Relaxed surfaces of LiAlSiO4 (Pnma)

Miller indices refer to the conventional cell with roughly a = 9.7 Å, b = 5.6 Å, c = 4.7 Å. A slab's termination, or an adsorbate's site, needn't be the most stable one. Unless it was free, the lattice is the bulk crystal's, which may come from another functional.

A (010) slab (8 Al, 8 Li, 32 O and 8 Si atoms), relaxed in r2SCAN:
56
Lattice="4.6498 0 0 0 9.7584 0 0 0 25.1953" pbc="T T F"
Li 0.27 9.64 6.998
O 1.28 7.95 7.247
O 0.953 2.868 7.263
O 1.735 0.57 8.216
Si 0.183 3.88 8.235
O 0.591 5.453 8.248
O 3.25 3.696 8.306
O 3.741 8.607 8.266
Si 2.147 8.766 8.328
Al 0.178 7.138 8.548
Al 2.14 2.315 8.559
Li 2.29 4.909 9.596
O 0.949 3.254 9.67
O 1.384 8.1 9.681
Li 4.627 9.648 9.911
O 3.293 1.733 10.012
O 3.665 6.649 9.985
O 1.341 5.916 11.149
Si 2.561 0.923 11.242
O 0.958 1.027 11.165
Al 4.643 2.668 11.161
O 3.778 4.298 11.217
Si 4.389 5.792 11.196
Al 2.326 7.522 11.238
O 3.164 9.173 11.232
O 3.639 6.602 12.436
O 3.312 1.714 12.478
Li 2.304 4.783 12.504
Li 4.629 0.096 12.692
O 0.988 3.166 12.717
O 1.314 8.036 12.759
O 1.453 0.581 13.979
Al 2.318 2.211 14.034
O 3.283 3.853 14.03
Si 0.236 3.957 13.953
O 0.84 5.465 13.964
Al 0.001 7.116 13.957
O 3.666 8.722 14.046
Si 2.064 8.846 13.999
O 0.968 3.146 15.184
O 1.34 7.988 15.21
Li 2.302 4.99 15.285
O 3.274 1.625 15.525
O 3.709 6.538 15.514
Li 4.615 9.728 15.6
Al 4.465 2.564 16.637
Al 2.503 7.499 16.647
O 0.925 1.184 16.89
Si 4.472 5.871 16.867
O 1.416 6.031 16.929
O 2.916 9.185 16.947
Si 2.508 0.999 16.96
O 4.06 4.309 16.979
O 3.278 2.011 17.932
O 3.605 6.688 17.948
Li 2.595 4.998 18.197

A (010) slab (8 Al, 8 Li, 32 O and 8 Si atoms), relaxed in r2SCAN with the first 22 atoms held:
56
Lattice="4.6498 0 0 0 9.7584 0 0 0 25.0347" pbc="T T F"
Si 2.585 0.92 11.206
O 0.986 1.029 11.206
Al 0.036 2.64 11.206
O 3.831 4.28 11.206
Si 4.389 5.799 11.206
O 1.339 5.908 11.206
Al 2.288 7.519 11.206
O 3.144 9.159 11.206
O 3.352 1.716 12.437
O 3.623 6.595 12.437
Li 0 0 12.598
Li 2.325 4.879 12.598
O 1.027 3.164 12.758
O 1.298 8.043 12.758
O 1.506 0.599 13.99
Al 2.361 2.239 13.99
O 3.311 3.851 13.99
Si 0.26 3.959 13.99
O 0.819 5.479 13.99
Al 4.613 7.118 13.99
O 3.664 8.73 13.99
Si 2.065 8.838 13.99
Li 2.092 4.595 6.897
Li 0.233 9.474 6.897
O 1.03 2.987 7.185
O 1.295 7.866 7.185
O 1.712 0.536 8.066
O 0.613 5.416 8.066
O 3.236 3.68 8.184
O 3.738 8.559 8.184
Si 0.178 3.855 8.253
Si 2.147 8.734 8.253
Al 2.147 2.227 8.537
Al 0.178 7.107 8.537
O 0.937 3.202 9.607
O 1.388 8.081 9.607
O 3.275 1.701 9.908
O 3.699 6.58 9.908
Li 2.325 4.69 10.009
Li 0 9.569 10.009
O 1.037 3.125 15.151
O 1.288 8.004 15.151
O 3.318 1.663 15.474
O 3.657 6.542 15.474
Li 2.338 4.733 15.744
Li 4.636 9.613 15.744
Al 4.501 2.566 16.659
Al 2.473 7.445 16.659
O 0.967 1.181 16.843
O 4.053 4.292 16.782
O 1.358 6.06 16.843
O 2.922 9.171 16.782
Si 2.546 0.983 16.893
Si 4.429 5.862 16.893
O 3.353 1.915 17.903
O 3.621 6.794 17.903
